Relaxed structures: P21/c NdSe2(100) on F-43m GaAs(110)

2 cells of NdSe2(100) on 3 of GaAs(110), with [010] along [1-10]; the film is strained by +0.9% and −4.5% in the plane and +1.6% along its normal. The learned potential PET-MAD placed the film on the substrate, for up to three pairs of terminations. DFT then relaxed up to 6 Å on each side of the interface, with the rest of the substrate held and the rest of the film rigid, and the same atoms of each slab alone.

The interface (36 As, 36 Ga, 24 Nd and 48 Se atoms), relaxed in r2SCAN+rVV10:
144
Lattice="3.9949 0 0 0 16.9491 0 0 0 61.44" pbc="T T F"
As 3.987 1.229 6.502
As 3.987 6.878 6.502
As 3.987 12.528 6.502
Ga 1.99 2.421 7.171
Ga 1.99 8.071 7.171
Ga 1.99 13.72 7.171
Ga 3.994 0.015 8.656
Ga 3.994 5.665 8.656
Ga 3.994 11.314 8.656
As 1.995 4.246 8.756
As 1.995 9.896 8.756
As 1.995 15.546 8.756
As 3.994 1.387 10.722
As 3.994 7.037 10.722
As 3.994 12.687 10.722
Ga 1.997 2.811 10.753
Ga 1.997 8.46 10.753
Ga 1.997 14.11 10.753
Ga 0 0 12.735
As 1.998 4.237 12.735
Ga 0 5.65 12.735
As 1.998 9.887 12.735
Ga 0 11.299 12.735
As 1.998 15.537 12.735
As 0 1.412 14.732
Ga 1.998 2.825 14.732
As 0 7.062 14.732
Ga 1.998 8.475 14.732
As 0 12.712 14.732
Ga 1.998 14.124 14.732
Ga 0 0 16.73
As 1.998 4.237 16.73
Ga 0 5.65 16.73
As 1.998 9.887 16.73
Ga 0 11.299 16.73
As 1.998 15.537 16.73
As 0 1.412 18.727
Ga 1.998 2.825 18.727
As 0 7.062 18.727
Ga 1.998 8.475 18.727
As 0 12.712 18.727
Ga 1.998 14.124 18.727
Ga 0 0 20.725
As 1.998 4.237 20.725
Ga 0 5.65 20.725
As 1.998 9.887 20.725
Ga 0 11.299 20.725
As 1.998 15.537 20.725
As 0 1.412 22.722
Ga 1.998 2.825 22.722
As 0 7.062 22.722
Ga 1.998 8.475 22.722
As 0 12.712 22.722
Ga 1.998 14.124 22.722
Ga 0.001 11.262 24.648
Ga 0.001 5.593 24.701
As 1.999 9.912 24.652
As 1.995 15.583 24.717
Ga 3.993 0.072 24.81
As 1.998 4.16 24.811
As 0.008 7.2 26.539
Ga 2.006 8.543 26.643
As 3.992 12.649 26.605
Ga 1.993 14.021 26.579
As 3.991 1.39 26.979
Ga 1.994 2.878 26.984
Ga 0.007 5.858 28.497
Ga 0.003 11.126 28.491
Ga 3.986 16.401 28.572
As 1.999 9.773 28.722
As 1.989 15.044 28.731
As 2.008 4.54 28.845
Se 3.985 7.276 30.806
Se 0.001 11.88 30.938
Se 0.037 3.058 31.177
Se 0.003 16.233 31.218
Nd 2.132 9.509 31.741
Nd 1.914 5.185 31.842
Nd 1.904 13.998 31.808
Nd 2.089 1.228 32.216
Se 0.264 9.526 34.094
Se 3.749 5.355 34.231
Se 1.725 7.506 34.164
Se 2.253 11.777 34.167
Se 3.715 13.784 34.18
Se 2.248 3.356 34.349
Se 1.745 15.966 34.312
Se 0.225 1.067 34.417
Nd 0.106 3.235 36.598
Nd 3.891 7.471 36.595
Nd 0.106 11.71 36.598
Nd 3.891 15.946 36.595
Se 2.019 1.13 37.426
Se 1.979 5.367 37.425
Se 2.019 9.604 37.426
Se 1.979 13.842 37.425
Se 0.024 3.266 39.666
Se 3.975 7.505 39.664
Se 0.024 11.741 39.666
Se 3.975 15.979 39.664
Nd 2.104 1.161 40.494
Nd 1.894 5.399 40.495
Nd 2.104 9.635 40.494
Nd 1.894 13.874 40.495
Se 0.269 1.099 42.852
Se 2.265 3.316 42.86
Se 3.727 5.334 42.854
Se 1.732 7.555 42.858
Se 0.269 9.574 42.852
Se 2.265 11.79 42.86
Se 3.727 13.809 42.854
Se 1.732 16.03 42.858
Nd 0.106 3.253 45.218
Nd 3.891 7.489 45.215
Nd 0.106 11.728 45.218
Nd 3.891 15.964 45.215
Se 2.019 1.148 46.046
Se 1.979 5.385 46.045
Se 2.019 9.622 46.046
Se 1.979 13.86 46.045
Se 0.024 3.284 48.286
Se 3.975 7.522 48.284
Se 0.024 11.759 48.286
Se 3.975 15.997 48.284
Nd 2.104 1.179 49.114
Nd 1.894 5.417 49.115
Nd 2.104 9.653 49.114
Nd 1.894 13.892 49.115
Se 0.264 1.113 51.52
Se 2.254 3.332 51.524
Se 3.732 5.347 51.52
Se 1.741 7.571 51.522
Se 0.264 9.588 51.52
Se 2.254 11.806 51.524
Se 3.732 13.822 51.52
Se 1.741 16.046 51.522
Nd 0.105 3.262 53.903
Nd 3.892 7.5 53.901
Nd 0.105 11.737 53.903
Nd 3.892 15.975 53.901
Se 2.027 1.158 54.819
Se 1.971 5.396 54.816
Se 2.027 9.632 54.819
Se 1.971 13.87 54.816

The strained slab of P21/c NdSe2(100) alone (24 Nd and 48 Se atoms), relaxed in r2SCAN+rVV10:
72
Lattice="3.9949 0 0 0 16.9491 0 0 0 38.4" pbc="T T F"
Se 0.032 3.24 7.337
Se 3.966 7.477 7.337
Se 0.032 11.714 7.337
Se 3.966 15.952 7.337
Nd 2.113 1.143 8.271
Nd 1.885 5.381 8.27
Nd 2.113 9.618 8.271
Nd 1.885 13.855 8.27
Se 0.262 1.071 10.588
Se 2.253 3.288 10.602
Se 3.737 5.307 10.587
Se 1.744 7.525 10.601
Se 0.262 9.546 10.588
Se 2.253 11.763 10.602
Se 3.737 13.781 10.587
Se 1.744 16 10.601
Nd 0.106 3.228 12.942
Nd 3.891 7.465 12.939
Nd 0.106 11.703 12.942
Nd 3.891 15.939 12.939
Se 2.019 1.123 13.77
Se 1.979 5.36 13.77
Se 2.019 9.598 13.77
Se 1.979 13.835 13.77
Se 0.024 3.26 16.01
Se 3.975 7.498 16.008
Se 0.024 11.734 16.01
Se 3.975 15.972 16.008
Nd 2.104 1.154 16.839
Nd 1.894 5.392 16.839
Nd 2.104 9.629 16.839
Nd 1.894 13.867 16.839
Se 0.269 1.093 19.197
Se 2.265 3.309 19.204
Se 3.727 5.327 19.198
Se 1.732 7.548 19.202
Se 0.269 9.567 19.197
Se 2.265 11.784 19.204
Se 3.727 13.802 19.198
Se 1.732 16.023 19.202
Nd 0.106 3.246 21.562
Nd 3.891 7.483 21.559
Nd 0.106 11.721 21.562
Nd 3.891 15.957 21.559
Se 2.019 1.141 22.39
Se 1.979 5.378 22.39
Se 2.019 9.616 22.39
Se 1.979 13.853 22.39
Se 0.024 3.278 24.63
Se 3.975 7.516 24.628
Se 0.024 11.752 24.63
Se 3.975 15.99 24.628
Nd 2.104 1.172 25.459
Nd 1.894 5.41 25.459
Nd 2.104 9.647 25.459
Nd 1.894 13.885 25.459
Se 0.264 1.106 27.864
Se 2.254 3.325 27.868
Se 3.732 5.34 27.864
Se 1.741 7.564 27.866
Se 0.264 9.581 27.864
Se 2.254 11.799 27.868
Se 3.732 13.815 27.864
Se 1.741 16.039 27.866
Nd 0.105 3.256 30.247
Nd 3.892 7.494 30.245
Nd 0.105 11.73 30.247
Nd 3.892 15.968 30.245
Se 2.028 1.151 31.163
Se 1.971 5.389 31.16
Se 2.028 9.626 31.163
Se 1.971 13.863 31.16
